Relaxed structures from a DFT study of the intrinsic stacking fault on (111) in a random zinc-blende GaAs0.5Sb0.5 alloy

They can include metastable forms and reference structures, such as a clean host or a free molecule. Learned potentials proposed many of the starting structures, and made any amorphous part.

The alloy (36 As, 72 Ga and 36 Sb atoms), relaxed in r2SCAN:
144
Lattice="12.5188 -7.2277 0 0 14.4554 0 -2.0865 1.2046 20.4771" pbc="T T T"
Ga 6.277 -1.183 0.254
Ga 6.229 5.83 0.318
Ga 4.172 9.778 0.33
Ga 2.208 13.179 0.337
Ga 0.135 9.632 0.381
Ga 8.198 9.711 0.389
Ga 10.445 -1.036 0.501
Ga 4.252 2.312 0.492
Ga 8.279 2.347 0.465
Ga 1.952 6.09 0.527
Ga -0.022 2.401 0.595
Ga 10.452 5.998 0.616
Sb 6.306 -1.138 2.904
Sb 6.247 5.908 2.94
Sb 8.403 -4.805 3.021
Sb 2.046 -1.16 2.99
As 10.507 -1.176 3.011
As 4.158 2.42 2.997
As 8.356 2.405 2.961
As 1.985 5.954 3.028
Sb -0.011 9.629 3.045
Sb 4.119 9.639 2.957
As 0.001 2.437 3.076
As 10.447 6.01 3.093
Ga 4.044 7.121 3.733
Ga 4.174 0.112 3.817
Ga 8.502 0.066 3.753
Ga 6.267 3.434 3.795
Ga 2.076 3.586 3.847
Ga 8.404 7.146 3.824
Ga 6.246 -3.591 3.853
Ga 10.548 -3.52 3.896
Ga -0.105 0.095 3.915
Ga 10.323 3.645 3.888
Ga -0.005 7.144 3.94
Ga 2.079 10.884 4.021
Sb 4.077 7.211 6.343
As 10.553 -3.594 6.405
As -0.024 0.05 6.397
Sb 4.099 -0.009 6.442
Sb 8.447 0.005 6.378
As 1.984 3.606 6.362
Sb 6.271 3.575 6.415
As 10.469 3.603 6.388
As -0.025 7.222 6.435
Sb 8.425 7.195 6.45
Sb 6.243 -3.598 6.451
As 2.019 10.858 6.47
Ga -0.035 12.105 7.098
Ga 8.506 -2.481 7.216
Ga 4.016 4.729 7.178
Ga 1.95 8.483 7.2
Ga 10.538 -5.936 7.287
Ga 6.279 1.133 7.308
Ga 1.962 1.279 7.253
Ga 10.545 1.278 7.308
Ga 0.017 4.869 7.279
Ga 6.24 8.381 7.259
Ga 8.478 4.722 7.35
Ga 4.044 11.983 7.389
As 2.024 1.216 9.74
Sb -0.028 12.095 9.718
As 10.485 -5.989 9.787
Sb 8.402 -2.423 9.837
As 10.441 1.23 9.816
As -0.011 4.8 9.788
Sb 4.123 4.781 9.791
As 8.431 4.791 9.824
Sb 2.025 8.421 9.837
Sb 6.287 1.195 9.909
Sb 6.27 8.429 9.875
As 4.135 12.061 9.87
Ga 2.124 -1.127 10.582
Ga 10.534 -1.132 10.646
Ga 4.038 2.332 10.626
Ga 0.01 2.409 10.572
Ga 6.365 5.902 10.608
Ga 10.381 6.125 10.599
Ga -0.119 9.652 10.648
Ga 8.484 -4.882 10.719
Ga 6.189 -1.287 10.725
Ga 8.467 2.473 10.748
Ga 1.971 5.939 10.745
Ga 4.117 9.737 10.77
As 10.413 -1.182 13.12
As 8.331 -4.781 13.191
As 6.313 -1.256 13.19
Sb 2.14 -1.208 13.225
As 8.384 2.393 13.245
Sb -0.012 2.468 13.212
As 2.025 6.008 13.226
Sb 6.277 6.013 13.228
As 4.177 9.649 13.237
Sb 4.184 2.404 13.253
Sb 10.409 6.034 13.252
Sb -0.015 9.608 13.262
Ga 10.308 -3.514 13.934
Ga 8.369 0 13.912
Ga 4.057 7.255 13.946
Ga 6.266 10.831 13.949
Ga -0.056 7.098 13.998
Ga 4.331 -0.074 14.079
Ga 8.34 7.383 14.122
Ga 0.026 0.019 14.207
Ga 6.371 3.545 14.159
Ga 10.352 3.549 14.209
Ga 2.097 3.719 14.195
Ga 2.179 10.788 14.15
Sb 10.464 -3.642 16.558
Sb 8.358 0.082 16.576
Sb -0.007 7.241 16.614
Sb 4.183 7.178 16.587
As 8.395 7.176 16.573
Sb 6.258 10.81 16.586
As 2.055 10.885 16.63
Sb 4.165 0.026 16.697
As 2.105 3.592 16.674
As 6.289 3.617 16.652
As 10.424 3.663 16.683
As -0.013 14.439 16.675
Ga 8.34 4.833 17.389
Ga 6.406 8.324 17.414
Ga 10.411 8.313 17.402
Ga 2.096 8.553 17.423
Ga -0.008 12.065 17.443
Ga 8.375 -2.372 17.486
Ga 1.969 1.252 17.507
Ga 4.181 4.676 17.515
Ga 0.105 4.771 17.499
Ga 4.08 11.988 17.54
Ga 6.284 1.332 17.597
Ga 10.442 1.338 17.579
As 4.125 -2.353 20.009
As 2.116 1.196 20.012
As 4.169 4.674 20.034
Sb 8.346 4.79 20.046
Sb 6.261 8.4 20.045
Sb 2.044 8.459 20.05
As 0.038 12.052 19.95
Sb 8.32 -2.327 20.108
As 6.269 1.234 20.088
As 10.416 1.267 20.088
Sb 0.023 4.81 20.134
Sb 10.456 8.403 20.059

The alloy (36 As, 72 Ga and 36 Sb atoms), relaxed in r2SCAN:
144
Lattice="12.5188 -7.2277 0 0 14.4554 0 0 -2.4092 20.477" pbc="T T T"
Ga 8.255 2.34 0.322
Ga 6.201 5.841 0.319
Ga 8.182 -4.743 0.358
Ga 6.257 -1.186 0.411
Ga 10.447 6.014 0.449
Ga 1.963 6.111 0.42
Ga 4.166 9.76 0.383
Ga 2.204 -1.267 0.493
Ga 10.427 -1.021 0.472
Ga 4.237 2.298 0.508
Ga 0.125 9.63 0.495
Ga 0.006 2.391 0.582
As 6.232 -1.168 2.947
Sb 8.34 2.335 2.943
Sb 8.366 -4.747 2.974
As 2.125 -1.184 3.014
As 10.46 -1.16 2.966
As 4.129 2.301 3.018
Sb 6.205 5.956 2.951
As 0.05 9.634 3.019
Sb 4.111 9.719 3.021
As 0.071 2.387 3.062
Sb 2.019 6.012 3.068
Sb 10.526 6.029 3.063
Ga 10.593 -3.53 3.74
Ga 6.244 -3.463 3.829
Ga 8.344 -0.153 3.76
Ga 6.143 3.481 3.802
Ga 10.529 3.519 3.812
Ga 8.326 7.221 3.836
Ga 4.175 -0.042 3.857
Ga 0.158 0.058 3.921
Ga 12.403 0.071 3.923
Ga 2.104 3.501 3.903
Ga 1.972 10.96 3.924
Ga 4.157 7.259 3.961
Sb 10.537 -3.6 6.369
As 0.139 0.005 6.42
As 4.07 -0.014 6.369
Sb 8.354 -0.033 6.392
As 2.076 3.602 6.412
Sb 6.164 3.584 6.393
Sb 10.525 3.569 6.444
As 0.034 7.233 6.407
As 4.108 7.244 6.428
Sb 8.328 7.229 6.438
As 2.053 10.9 6.404
Sb 6.179 -3.605 6.451
Ga 2.061 8.496 7.089
Ga 10.595 -6.097 7.191
Ga 6.103 1.097 7.196
Ga 4.034 4.879 7.195
Ga 8.369 -2.471 7.302
Ga 4.04 -2.333 7.266
Ga 2.112 1.257 7.285
Ga 8.34 4.758 7.262
Ga 0.124 4.893 7.293
Ga 0.103 12.129 7.31
Ga 10.555 1.108 7.363
Ga 6.129 8.37 7.364
As 4.106 -2.395 9.749
Sb 2.062 8.484 9.71
Sb 10.487 -6.034 9.82
As 2.074 1.189 9.791
Sb 6.209 1.164 9.806
As 10.514 1.179 9.832
As 0.011 4.849 9.807
Sb 4.109 4.812 9.833
As 0.047 12.083 9.802
Sb 8.375 -2.411 9.903
Sb 8.358 4.815 9.88
As 6.22 8.451 9.85
Ga 6.125 -1.285 10.633
Ga 2.094 -1.204 10.58
Ga 8.452 2.288 10.619
Ga 0.099 2.486 10.638
Ga 12.47 2.51 10.6
Ga 1.97 6.042 10.645
Ga 4.212 9.714 10.572
Ga 8.276 -4.897 10.711
Ga 4.054 2.327 10.746
Ga 10.565 5.966 10.726
Ga 10.556 -1.14 10.751
Ga 6.202 6.13 10.763
As 12.5 -4.799 13.114
As 8.4 -4.87 13.181
Sb 2.073 -1.155 13.218
As 4.108 2.385 13.227
Sb 8.369 2.395 13.236
As 6.261 6.038 13.234
As 10.413 6.061 13.196
Sb 4.23 9.627 13.211
Sb 6.276 -1.218 13.257
As 10.477 -1.223 13.25
Sb 12.503 2.418 13.254
Sb 2.081 5.988 13.259
Ga 12.392 -7.129 13.931
Ga 10.456 -3.618 13.913
Ga 6.141 3.639 13.925
Ga 2.028 3.48 14
Ga 8.348 7.224 13.953
Ga 6.414 -3.696 14.074
Ga 10.433 3.768 14.13
Ga 8.459 -0.074 14.17
Ga 12.453 -0.066 14.201
Ga 4.184 0.09 14.194
Ga 4.264 7.181 14.158
Ga 2.126 10.849 14.211
Sb 10.444 -3.532 16.579
Sb 0.031 -0.026 16.55
Sb 2.074 3.635 16.618
Sb 6.263 3.565 16.555
As 10.489 3.566 16.581
Sb 8.332 7.214 16.593
As 4.135 7.292 16.646
Sb 6.235 -3.594 16.692
As 4.188 -0.041 16.676
As 8.371 -0.005 16.664
As 0.009 7.284 16.672
As 2.09 10.814 16.684
Ga 10.444 1.207 17.369
Ga 8.479 4.715 17.379
Ga 4.191 4.953 17.392
Ga 0.008 11.927 17.389
Ga 10.465 -5.988 17.493
Ga 6.249 1.071 17.498
Ga 2.196 1.154 17.48
Ga 2.073 8.458 17.504
Ga 4.056 -2.377 17.554
Ga 8.347 -2.31 17.589
Ga 0.001 4.973 17.578
Ga 6.155 8.39 17.575
As 6.217 1.074 20.011
Sb 10.451 1.154 20.012
Sb 8.308 4.795 19.999
Sb 4.138 4.866 20.007
As 2.113 8.451 20.045
Sb 0.069 12.017 20.039
Sb 10.413 -5.944 20.116
As 4.194 -2.44 20.086
As 8.317 -2.414 20.075
As 12.487 -2.319 20.085
Sb 2.118 1.197 20.108
As 6.186 8.508 20.055

The alloy (36 As, 72 Ga and 36 Sb atoms), relaxed in r2SCAN:
144
Lattice="12.5188 -7.2277 0 0 14.4554 0 2.0865 1.2046 20.4758" pbc="T T T"
Ga 6.257 -1.187 0.292
Ga 10.416 -0.999 0.333
Ga 12.504 -4.811 0.427
Ga 10.445 6.011 0.4
Ga 8.167 9.726 0.353
Ga 4.185 9.772 0.413
Ga 4.256 2.317 0.523
Ga 8.243 2.353 0.495
Ga 6.201 5.838 0.517
Ga 1.995 6.096 0.522
Ga 0.139 9.643 0.452
Ga 2.222 13.186 0.49
Sb 12.6 -4.822 3.048
Sb 6.204 -1.15 2.962
Sb 10.481 -1.097 2.959
As 4.202 2.418 3.033
As 8.298 2.436 2.999
As 12.577 2.416 2.954
As 6.179 5.894 3.024
Sb 10.44 5.943 2.997
As 2.137 6.016 3.022
Sb 8.27 9.613 2.974
As 2.134 13.224 3.015
Sb 4.135 9.638 3.064
Ga 10.449 3.434 3.746
Ga 10.418 -3.594 3.818
Ga 8.322 0.128 3.82
Ga 12.693 0.082 3.782
Ga 8.207 7.101 3.762
Ga 12.631 7.131 3.831
Ga 4.069 0.092 3.903
Ga 6.242 3.563 3.891
Ga 2.228 3.68 3.898
Ga 4.169 7.119 3.89
Ga 1.983 10.895 3.919
Ga 6.24 10.89 4.01
Sb 10.418 -3.602 6.425
As 4.143 0.049 6.391
Sb 8.26 -0.008 6.444
Sb 12.626 0.009 6.397
As 2.221 3.623 6.407
As 6.151 3.596 6.389
Sb 10.449 3.566 6.383
As 4.15 7.216 6.404
Sb 8.242 7.203 6.363
As 2.122 10.841 6.406
Sb 12.621 7.186 6.455
As 6.188 10.864 6.463
Ga 4.138 12.111 7.103
Ga 12.682 -2.491 7.204
Ga 8.196 4.714 7.177
Ga 10.421 8.376 7.239
Ga 6.113 8.486 7.19
Ga 10.446 1.133 7.303
Ga 2.199 1.29 7.304
Ga 6.126 1.27 7.266
Ga 4.189 4.873 7.285
Ga 2.21 8.506 7.306
Ga 8.22 -2.477 7.378
Ga 12.642 4.716 7.359
As 6.19 1.208 9.749
Sb 4.14 12.097 9.721
Sb 12.573 -2.427 9.832
As 2.139 1.24 9.8
As 4.154 4.8 9.791
Sb 8.296 4.774 9.79
As 12.596 4.79 9.829
Sb 6.188 8.419 9.827
As 2.095 8.459 9.816
As 8.308 -2.398 9.859
Sb 10.457 1.195 9.905
Sb 10.441 8.429 9.861
Ga 6.299 -1.137 10.579
Ga 8.208 2.327 10.624
Ga 4.184 2.409 10.583
Ga 10.534 5.905 10.607
Ga 2.185 6.098 10.65
Ga 4.054 9.654 10.647
Ga 2.03 13.353 10.606
Ga 12.652 -4.884 10.724
Ga 10.362 -1.288 10.721
Ga 6.141 5.935 10.736
Ga 12.639 2.474 10.751
Ga 8.284 9.733 10.756
As 2.073 6.049 13.125
As 12.507 -4.784 13.197
As 10.492 -1.255 13.19
Sb 6.324 -1.22 13.218
Sb 8.363 2.399 13.248
As 12.563 2.4 13.25
Sb 4.172 2.466 13.221
As 6.201 6 13.218
Sb 10.455 6.02 13.226
As 8.346 9.647 13.226
Sb 4.165 9.609 13.258
Sb 2.065 13.267 13.26
Ga 10.433 -3.628 13.938
Ga 12.546 0.007 13.919
Ga 1.967 3.713 13.934
Ga 8.226 7.252 13.928
Ga 4.127 7.102 13.994
Ga 8.504 -0.077 14.075
Ga 12.512 7.383 14.145
Ga 4.216 0.008 14.199
Ga 10.54 3.552 14.153
Ga 6.284 3.713 14.202
Ga 2.019 10.783 14.209
Ga 6.35 10.784 14.161
Sb 10.406 -3.652 16.571
Sb 12.531 0.099 16.583
Sb 2.125 3.585 16.552
As 10.444 3.628 16.646
Sb 8.341 7.172 16.566
As 12.559 7.171 16.6
Sb 4.181 7.256 16.611
As 4.179 -0.031 16.667
Sb 8.319 0.025 16.692
As 6.291 3.587 16.687
As 2.095 10.899 16.683
As 6.22 10.882 16.65
Ga 12.528 -2.379 17.434
Ga 2.094 1.071 17.373
Ga 12.514 4.804 17.384
Ga 10.543 8.317 17.409
Ga 8.238 -2.462 17.542
Ga 6.132 1.25 17.54
Ga 8.348 4.699 17.547
Ga 4.296 4.784 17.474
Ga 6.289 8.553 17.451
Ga 4.171 12.071 17.498
Ga 10.426 1.343 17.572
Ga 2.116 8.581 17.577
As 8.268 -2.34 20.011
Sb 12.463 -2.32 20.04
Sb 2.166 1.162 20.011
Sb 12.511 4.745 20.032
Sb 10.36 8.404 20.039
As 4.223 12.068 20.036
As 6.274 1.198 20.062
As 10.389 1.26 20.053
As 8.328 4.714 20.088
Sb 4.231 4.828 20.098
As 2.101 8.515 20.081
Sb 6.248 8.472 20.086

The alloy (36 As, 72 Ga and 36 Sb atoms), relaxed in r2SCAN:
144
Lattice="12.5188 -7.2277 0 0 14.4554 0 0 -2.4092 20.4768" pbc="T T T"
Ga 4.125 -2.389 0.283
Ga 8.181 -2.319 0.29
Ga 8.244 4.73 0.327
Ga 6.228 8.6 0.346
Ga 10.475 -6.041 0.401
Ga 6.234 1.182 0.412
Ga 1.964 8.515 0.383
Ga 10.401 1.082 0.466
Ga 4.285 4.787 0.495
Ga 0.029 4.969 0.501
Ga 0.11 11.966 0.504
Ga 2.22 1.135 0.569
Sb 4.116 -2.338 2.95
Sb 8.344 -2.329 2.927
As 6.206 1.229 2.93
Sb 8.352 4.734 2.943
Sb 10.555 -6.037 3.016
As 10.441 1.168 2.964
As 4.138 4.766 2.999
As 0.065 4.865 2.997
Sb 2.01 8.424 3.044
Sb 6.24 8.416 2.965
As 0.048 12.03 3.01
As 2.131 1.226 3.07
Ga 6.149 3.548 3.743
Ga 10.562 -3.519 3.757
Ga 8.312 0.175 3.751
Ga 10.564 3.524 3.751
Ga 8.383 7.203 3.823
Ga 6.235 -3.586 3.865
Ga 0.168 -0.083 3.915
Ga 12.389 -0.073 3.915
Ga 4.184 0.124 3.893
Ga 2.07 3.62 3.853
Ga 4.153 7.094 3.897
Ga 2.01 10.903 3.96
Sb 10.534 -3.61 6.39
As 0.136 -0.027 6.428
As 4.079 0.014 6.403
Sb 8.344 0.029 6.395
As 2.052 3.626 6.391
Sb 6.161 3.591 6.362
Sb 10.54 3.575 6.41
As 0.032 7.201 6.415
As 4.104 7.209 6.396
Sb 8.341 7.211 6.438
As 2.071 10.881 6.441
Sb 6.171 -3.635 6.482
Ga 2.069 8.465 7.092
Ga 10.596 -6.114 7.21
Ga 6.1 1.13 7.238
Ga 4.027 4.866 7.196
Ga 8.363 -2.445 7.263
Ga 4.045 -2.326 7.28
Ga 2.101 1.268 7.269
Ga 8.345 4.739 7.259
Ga 0.114 4.886 7.327
Ga 0.111 12.111 7.329
Ga 10.564 1.118 7.357
Ga 6.126 8.333 7.361
Sb 2.067 8.467 9.716
Sb 10.49 -6.043 9.835
As 4.111 -2.395 9.76
As 2.065 1.195 9.784
Sb 6.209 1.175 9.838
As 10.521 1.182 9.829
As 0.008 4.838 9.831
Sb 4.106 4.802 9.832
As 6.218 8.431 9.846
As 0.051 12.071 9.815
Sb 8.369 -2.4 9.875
Sb 8.363 4.808 9.877
Ga 6.127 -1.282 10.641
Ga 2.095 -1.199 10.579
Ga 8.463 2.291 10.63
Ga 12.477 2.501 10.609
Ga 4.217 9.705 10.572
Ga 8.271 -4.891 10.69
Ga 10.549 -1.139 10.746
Ga 0.097 2.479 10.661
Ga 1.971 6.031 10.656
Ga 10.569 5.956 10.735
Ga 4.043 2.328 10.755
Ga 6.202 6.116 10.762
As 12.496 -4.798 13.135
As 8.394 -4.859 13.164
As 10.466 -1.216 13.245
Sb 2.078 -1.146 13.218
As 4.104 2.394 13.233
Sb 8.374 2.405 13.246
As 6.261 6.037 13.232
As 10.418 6.059 13.206
Sb 4.238 9.624 13.214
Sb 6.276 -1.21 13.265
Sb 12.504 2.417 13.261
Sb 2.077 5.986 13.267
Ga 12.397 -7.133 13.946
Ga 10.445 -3.611 13.909
Ga 6.141 3.642 13.93
Ga 8.349 7.23 13.934
Ga 2.026 3.481 14.018
Ga 6.416 -3.688 14.084
Ga 10.438 3.768 14.149
Ga 8.456 -0.063 14.176
Ga 12.445 -0.071 14.2
Ga 4.187 0.104 14.2
Ga 4.262 7.173 14.16
Ga 2.131 10.851 14.198
Sb 10.417 -3.528 16.575
Sb 0.037 -0.042 16.568
Sb 2.072 3.625 16.637
Sb 6.265 3.571 16.564
As 10.493 3.557 16.604
Sb 8.33 7.216 16.569
As 4.128 7.269 16.648
Sb 6.233 -3.589 16.706
As 4.194 -0.023 16.681
As 8.363 0.014 16.671
As 12.516 0.033 16.67
As 2.1 10.803 16.667
Ga 10.446 1.192 17.388
Ga 8.481 4.729 17.375
Ga 4.192 4.935 17.422
Ga 0.027 11.903 17.396
Ga 10.46 -5.988 17.462
Ga 4.048 -2.356 17.532
Ga 6.251 1.096 17.523
Ga 2.199 1.15 17.501
Ga 2.058 8.44 17.473
Ga 6.15 8.378 17.541
Ga 8.336 -2.274 17.597
Ga 12.503 -2.284 17.573
As 4.188 -2.407 20.036
As 6.234 1.122 20.03
Sb 10.456 1.145 20.025
Sb 8.316 4.82 19.979
Sb 4.132 4.854 20.035
As 2.089 8.433 19.985
As 6.178 8.5 19.995
Sb 0.098 11.995 20.034
Sb 10.409 -5.943 20.063
As 8.305 -2.363 20.07
As 12.478 -2.356 20.066
Sb 2.125 1.185 20.123

The alloy (36 As, 72 Ga and 36 Sb atoms), relaxed in r2SCAN:
144
Lattice="12.5188 -7.2277 0 0 14.4554 0 2.0865 1.2046 20.4772" pbc="T T T"
Ga 8.168 -2.319 0.292
Ga 1.98 8.513 0.336
Ga 4.135 12.064 0.319
Ga 10.387 1.084 0.449
Ga 6.234 1.205 0.432
Ga 8.226 4.72 0.362
Ga 10.464 8.419 0.362
Ga 6.217 8.614 0.39
Ga 12.547 -2.277 0.489
Ga 2.23 1.139 0.544
Ga 4.301 4.782 0.526
Ga 0.114 11.945 0.473
Sb 8.329 -2.336 2.931
As 10.415 1.172 2.939
As 12.586 -2.393 2.98
As 2.152 1.227 3.032
As 6.212 1.262 2.963
Sb 8.321 4.715 2.987
As 4.166 4.763 3.044
As 12.58 4.771 2.968
Sb 2.031 8.418 2.977
Sb 6.23 8.436 3.021
Sb 10.554 8.425 2.966
Sb 4.134 12.11 3.005
Ga 10.545 -3.524 3.749
Ga 10.565 3.529 3.731
Ga 12.398 -0.066 3.769
Ga 8.296 0.163 3.76
Ga 2.099 3.609 3.846
Ga 12.696 7.13 3.778
Ga 8.399 7.204 3.794
Ga 4.201 0.145 3.897
Ga 6.138 3.547 3.921
Ga 4.129 7.095 3.931
Ga 2.009 10.861 3.953
Ga 6.259 10.881 3.992
Sb 10.433 -3.602 6.386
Sb 8.256 0.012 6.41
Sb 12.581 -0.024 6.398
As 4.177 0.061 6.401
As 2.179 3.61 6.385
As 6.128 3.59 6.422
Sb 10.47 3.591 6.382
As 4.139 7.214 6.439
Sb 8.273 7.215 6.397
Sb 12.63 7.18 6.426
As 2.145 10.836 6.439
As 6.195 10.862 6.46
Ga 4.16 12.119 7.12
Ga 12.665 -2.505 7.24
Ga 8.196 4.714 7.176
Ga 6.119 8.487 7.198
Ga 8.235 -2.466 7.345
Ga 10.434 1.147 7.299
Ga 2.204 1.285 7.29
Ga 6.136 1.271 7.303
Ga 4.157 4.859 7.284
Ga 10.45 8.388 7.257
Ga 2.183 8.493 7.302
Ga 12.659 4.723 7.369
Sb 4.15 12.098 9.735
As 8.316 -2.395 9.836
As 2.141 1.236 9.793
As 6.201 1.209 9.776
As 4.141 4.796 9.793
Sb 8.298 4.777 9.793
As 12.606 4.798 9.835
As 2.08 8.45 9.816
Sb 6.192 8.42 9.833
Sb 12.572 -2.433 9.857
Sb 10.448 1.206 9.901
Sb 10.46 8.439 9.875
Ga 6.311 -1.141 10.585
Ga 8.21 2.335 10.648
Ga 4.18 2.405 10.584
Ga 10.538 5.909 10.608
Ga 4.045 9.646 10.641
Ga 2.037 13.355 10.614
Ga 12.666 -4.887 10.747
Ga 10.357 -1.281 10.714
Ga 12.631 2.475 10.748
Ga 6.134 5.933 10.732
Ga 2.179 6.094 10.664
Ga 8.292 9.741 10.75
As 2.062 6.043 13.139
As 12.508 -4.786 13.216
As 10.479 -1.252 13.182
Sb 6.325 -1.224 13.223
As 12.55 2.397 13.246
Sb 4.162 2.462 13.221
As 6.19 6 13.216
Sb 10.457 6.017 13.229
As 8.346 9.65 13.221
Sb 8.358 2.401 13.269
Sb 4.157 9.598 13.257
Sb 2.065 13.262 13.267
Ga 10.433 -3.621 13.942
Ga 12.53 0.005 13.913
Ga 8.226 7.252 13.913
Ga 1.967 3.71 13.955
Ga 4.117 7.095 14.01
Ga 8.501 -0.077 14.089
Ga 4.217 0.007 14.199
Ga 10.539 3.552 14.171
Ga 6.27 3.715 14.2
Ga 12.516 7.38 14.155
Ga 2.01 10.772 14.203
Ga 6.347 10.778 14.157
Sb 8.355 7.184 16.547
Sb 10.415 -3.63 16.577
Sb 12.503 0.098 16.574
Sb 2.13 3.582 16.576
Sb 4.166 7.249 16.631
As 12.574 7.179 16.61
As 6.218 10.879 16.645
As 4.191 -0.032 16.666
Sb 8.322 0.026 16.708
As 6.283 3.591 16.682
As 10.449 3.632 16.668
As 2.085 10.882 16.675
Ga 2.115 1.065 17.395
Ga 12.527 4.814 17.388
Ga 10.557 8.34 17.392
Ga 6.292 8.544 17.423
Ga 8.234 -2.464 17.543
Ga 12.543 -2.365 17.452
Ga 6.141 1.256 17.54
Ga 8.337 4.713 17.515
Ga 4.295 4.778 17.5
Ga 4.154 12.061 17.465
Ga 10.417 1.345 17.599
Ga 2.073 8.56 17.574
As 8.259 -2.344 20
Sb 12.484 -2.322 20.048
Sb 2.184 1.149 20.029
As 6.288 1.201 20.048
As 8.317 4.738 20.027
Sb 12.527 4.763 20.023
Sb 10.379 8.425 20.001
Sb 6.237 8.456 20.037
As 4.193 12.05 19.972
As 10.377 1.252 20.074
Sb 4.226 4.807 20.121
As 2.043 8.481 20.065

The alloy (36 As, 72 Ga and 36 Sb atoms), relaxed in r2SCAN:
144
Lattice="12.5188 -7.2277 0 0 14.4554 0 -2.0865 1.2046 20.4777" pbc="T T T"
Ga 4.122 12.053 0.248
Ga 8.197 -2.323 0.311
Ga 8.253 4.727 0.348
Ga 1.947 8.518 0.346
Ga 6.246 8.601 0.334
Ga 10.469 -6.02 0.417
Ga 6.246 1.189 0.388
Ga 2.208 1.137 0.541
Ga 10.405 1.097 0.484
Ga 4.288 4.762 0.471
Ga 0.01 4.966 0.539
Ga 0.095 11.96 0.547
Sb 4.108 -2.349 2.899
As 6.229 1.245 2.895
Sb 6.266 8.42 2.949
Sb 10.542 -6.012 3.036
Sb 8.369 -2.34 2.96
As 2.118 1.227 3.031
As 10.44 1.189 2.991
As 4.142 4.724 2.966
Sb 8.357 4.733 2.972
Sb 1.987 8.422 2.99
As 0.034 4.862 3.051
As 0.032 12.02 3.069
Ga 8.312 0.175 3.743
Ga 4.14 7.078 3.723
Ga 6.223 -3.573 3.837
Ga 4.2 0.128 3.765
Ga 6.159 3.545 3.773
Ga 2.058 3.61 3.836
Ga 10.559 -3.533 3.926
Ga 0.151 -0.059 3.904
Ga 10.537 3.525 3.875
Ga -0.136 7.172 3.937
Ga 8.397 7.196 3.856
Ga 2.03 10.88 3.948
Sb 4.087 7.195 6.346
As 10.548 -3.597 6.433
As 0.029 0.017 6.405
Sb 4.111 -0.011 6.412
Sb 8.426 0.03 6.381
As 1.972 3.604 6.37
Sb 6.246 3.587 6.41
As 10.525 3.583 6.393
As -0.052 7.229 6.443
Sb 6.246 10.841 6.448
As 2.029 10.855 6.43
Sb 8.43 7.198 6.479
Ga 0 12.089 7.132
Ga 8.494 -2.469 7.218
Ga 3.999 4.726 7.209
Ga 1.949 8.484 7.171
Ga 10.568 -5.951 7.279
Ga 6.266 1.144 7.317
Ga 1.984 1.272 7.265
Ga 10.538 1.279 7.337
Ga 8.491 4.703 7.314
Ga 0.011 4.872 7.286
Ga 6.236 8.372 7.29
Ga 4.049 11.98 7.367
Sb -0.018 12.087 9.743
As 10.499 -5.997 9.783
Sb 8.397 -2.42 9.841
As 2.035 1.215 9.751
As 10.433 1.225 9.837
As -0.015 4.801 9.794
Sb 4.117 4.784 9.816
As 8.438 4.783 9.801
Sb 2.025 8.419 9.816
Sb 6.277 1.204 9.914
Sb 6.268 8.43 9.899
As 4.132 12.061 9.852
Ga 2.134 -1.13 10.587
Ga 4.037 2.336 10.648
Ga 0.018 2.406 10.575
Ga 6.376 5.895 10.606
Ga 10.382 6.119 10.597
Ga 8.494 -4.885 10.716
Ga 6.182 -1.283 10.718
Ga 10.532 -1.137 10.662
Ga -0.113 9.64 10.652
Ga 8.462 2.477 10.753
Ga 1.963 5.944 10.751
Ga 4.107 9.742 10.768
As 10.415 -1.19 13.137
As 8.339 -4.789 13.192
As 6.309 -1.254 13.183
Sb 2.154 -1.218 13.228
As 8.381 2.394 13.247
Sb -0.002 2.462 13.214
As 2.022 6.008 13.231
Sb 6.291 6.01 13.23
As 4.173 9.653 13.235
Sb 4.189 2.405 13.272
Sb 10.416 6.028 13.252
Sb -0.005 9.596 13.265
Ga 10.314 -3.527 13.943
Ga 8.362 -0.001 13.907
Ga 4.06 7.256 13.923
Ga 6.268 10.833 13.937
Ga -0.057 7.094 14.018
Ga 4.332 -0.073 14.094
Ga 8.352 7.378 14.138
Ga 0.04 0.009 14.199
Ga 6.372 3.549 14.177
Ga 10.359 3.54 14.197
Ga 2.099 3.72 14.204
Ga 2.175 10.786 14.171
Sb 10.467 -3.659 16.566
Sb 8.327 0.088 16.569
Sb -0.016 7.249 16.637
Sb 4.179 7.192 16.558
As 8.402 7.171 16.595
Sb 6.246 10.825 16.572
Sb 4.146 0.035 16.711
As 2.102 3.602 16.685
As 6.278 3.628 16.673
As 10.424 3.646 16.668
As 2.039 10.889 16.659
As 0.005 14.425 16.667
Ga 8.359 4.81 17.386
Ga 6.398 8.338 17.38
Ga 10.448 8.286 17.406
Ga 2.107 8.551 17.43
Ga 8.375 -2.372 17.455
Ga 1.957 1.265 17.531
Ga 4.169 4.716 17.512
Ga 0.1 4.775 17.499
Ga 4.07 11.998 17.538
Ga -0.04 12.062 17.469
Ga 6.253 1.339 17.605
Ga 10.408 1.326 17.574
As 4.106 -2.339 19.991
As 2.102 1.207 20.029
As 4.161 4.739 20.015
Sb 8.372 4.761 20.029
Sb 6.241 8.426 19.985
Sb 2.051 8.466 20.043
As -0.016 12.054 19.976
Sb 8.325 -2.326 20.057
As 6.231 1.247 20.081
As 10.378 1.247 20.069
Sb 0.02 4.806 20.12
Sb -2.008 15.599 20.05
